Relaxed structures: F-43m ZnSe(110) on P-4m2 Ga2AsP(100) [zincblende (110)]

1 cell of ZnSe(110) on 1 of Ga2AsP(100), with [1-10] along [010]; the film is strained by −1.5% and −2.0% in the plane and +1.3% along its normal. The learned potential PET-MAD placed the film on the substrate, for up to three pairs of terminations. DFT then relaxed up to 6 Å on each side of the interface, with the rest of the substrate held and the rest of the film rigid, and the same atoms of each slab alone.

The interface (6 As, 12 Ga, 6 P, 10 Se and 10 Zn atoms), relaxed in r2SCAN+rVV10:
44
Lattice="3.9122 0 0 0 5.5611 0 0 0 56" pbc="T T F"
As 0 0.17 6.955
Ga 1.956 4.547 7.69
Ga 0.007 1.435 9.077
P 1.962 2.784 9.224
As 0.004 0.038 11.116
Ga 1.96 4.15 11.174
Ga 0 1.439 13.101
P 1.956 2.781 13.101
As 0 0 15.058
Ga 1.956 4.122 15.058
Ga 0 1.439 17.014
P 1.956 2.781 17.014
As 0 0 18.97
Ga 1.956 4.122 18.97
Ga 0 1.439 20.926
P 1.956 2.781 20.926
As 0 0 22.882
Ga 1.956 4.122 22.882
Ga 3.909 1.429 24.847
P 1.952 2.775 24.823
Ga 1.951 4.114 26.772
As 3.907 5.547 26.801
Ga 3.905 1.5 28.697
P 1.948 2.808 28.732
Zn 1.947 4.196 30.592
Se 3.904 0.112 30.729
Zn 3.908 1.522 32.733
Se 1.951 2.942 32.701
Se 3.907 0.148 34.729
Zn 1.951 4.289 34.731
Zn 3.907 1.513 36.744
Se 1.951 2.934 36.744
Se 3.908 0.154 38.766
Zn 1.951 4.294 38.766
Zn 3.907 1.513 40.787
Se 1.951 2.934 40.787
Se 3.908 0.154 42.809
Zn 1.951 4.294 42.809
Zn 3.909 1.526 44.799
Se 1.952 2.956 44.85
Se 3.907 0.149 46.815
Zn 1.953 4.274 46.937
Zn 3.904 1.924 48.393
Se 1.949 3.071 49.045

The strained slab of F-43m ZnSe(110) alone (10 Se and 10 Zn atoms), relaxed in r2SCAN+rVV10:
20
Lattice="3.9122 0 0 0 5.5611 0 0 0 32" pbc="T T F"
Se 3.902 0.291 6.73
Zn 1.945 4.711 7.385
Zn 3.907 1.497 8.838
Se 1.95 2.932 8.962
Se 3.907 0.177 10.926
Zn 1.952 4.309 10.978
Zn 3.907 1.513 12.969
Se 1.951 2.934 12.968
Se 3.908 0.154 14.99
Zn 1.951 4.294 14.99
Zn 3.907 1.513 17.012
Se 1.951 2.934 17.012
Se 3.908 0.154 19.033
Zn 1.951 4.294 19.033
Zn 3.909 1.526 21.023
Se 1.952 2.956 21.074
Se 3.907 0.149 23.039
Zn 1.953 4.274 23.162
Zn 3.904 1.924 24.618
Se 1.949 3.071 25.27

The interface (6 As, 12 Ga, 6 P, 10 Se and 10 Zn atoms), relaxed in r2SCAN+rVV10:
44
Lattice="3.9122 0 0 0 5.5611 0 0 0 56" pbc="T T F"
P 1.956 2.947 6.98
Ga 3.911 1.808 7.521
Ga 1.962 4.116 9.048
As 0.005 5.553 9.091
P 1.958 2.796 11.048
Ga 0.002 1.444 11.062
As 0 0 13.009
Ga 1.956 4.122 13.009
Ga 0 1.439 14.965
P 1.956 2.781 14.965
As 0 0 16.922
Ga 1.956 4.122 16.922
Ga 0 1.439 18.878
P 1.956 2.781 18.878
As 0 0 20.834
Ga 1.956 4.122 20.834
Ga 0 1.439 22.79
P 1.956 2.781 22.79
As 3.91 0.008 24.747
Ga 1.954 4.135 24.736
Ga 3.905 1.432 26.717
P 1.949 2.772 26.676
Ga 1.95 4.209 28.54
As 3.906 0.039 28.693
Zn 3.903 1.429 30.641
Se 1.946 2.895 30.657
Se 3.904 0.144 32.704
Zn 1.948 4.29 32.677
Zn 3.904 1.507 34.718
Se 1.946 2.925 34.691
Se 3.903 0.14 36.719
Zn 1.947 4.28 36.719
Zn 3.903 1.5 38.74
Se 1.947 2.921 38.74
Se 3.903 0.14 40.762
Zn 1.947 4.28 40.762
Zn 3.903 1.5 42.783
Se 1.947 2.921 42.783
Se 3.904 0.162 44.825
Zn 1.948 4.293 44.773
Se 1.947 2.916 46.79
Zn 3.904 1.48 46.912
Zn 1.943 4.692 48.368
Se 3.901 0.277 49.02
